Relaxed crystal structures

K3TaTe4 (Pnma), relaxed in r2SCAN+rVV10:
{"group": "Pnma", "cell": {"a": 10.245, "b": 11.784, "c": 10.221}, "sites": [["K", "4c", 0.1217, 0.25, 0.0981], ["K", "8d", 0.0534, 0.5473, 0.2952], ["Ta", "4c", 0.2076, 0.25, 0.5183], ["Te", "4c", 0.189, 0.25, 0.7714], ["Te", "4c", 0.4732, 0.25, 0.0829], ["Te", "8d", 0.1682, 0.5674, 0.9477]]}

Rb3NbSe4 (Pnma), relaxed in r2SCAN+rVV10:
{"group": "Pnma", "cell": {"a": 9.905, "b": 11.336, "c": 9.917}, "sites": [["Rb", "4c", 0.1382, 0.25, 0.091], ["Rb", "8d", 0.0508, 0.5431, 0.2929], ["Nb", "4c", 0.2167, 0.25, 0.5177], ["Se", "4c", 0.1985, 0.25, 0.7585], ["Se", "4c", 0.4926, 0.25, 0.0776], ["Se", "8d", 0.1663, 0.5747, 0.9498]]}

K3NbTe4 (Pnma), relaxed in r2SCAN+rVV10:
{"group": "Pnma", "cell": {"a": 10.252, "b": 11.743, "c": 10.23}, "sites": [["K", "4c", 0.1222, 0.25, 0.0983], ["K", "8d", 0.0534, 0.5472, 0.2959], ["Nb", "4c", 0.2085, 0.25, 0.5184], ["Te", "4c", 0.1892, 0.25, 0.7718], ["Te", "4c", 0.4734, 0.25, 0.083], ["Te", "8d", 0.1673, 0.5661, 0.9483]]}

K3NbS4 (Pnma), relaxed in r2SCAN+rVV10:
{"group": "Pnma", "cell": {"a": 9.241, "b": 10.617, "c": 9.345}, "sites": [["K", "4c", 0.1347, 0.25, 0.0829], ["K", "8d", 0.0563, 0.5443, 0.289], ["Nb", "4c", 0.2139, 0.25, 0.5139], ["S", "4c", 0.1917, 0.25, 0.7562], ["S", "4c", 0.4879, 0.25, 0.0852], ["S", "8d", 0.1662, 0.5726, 0.9477]]}
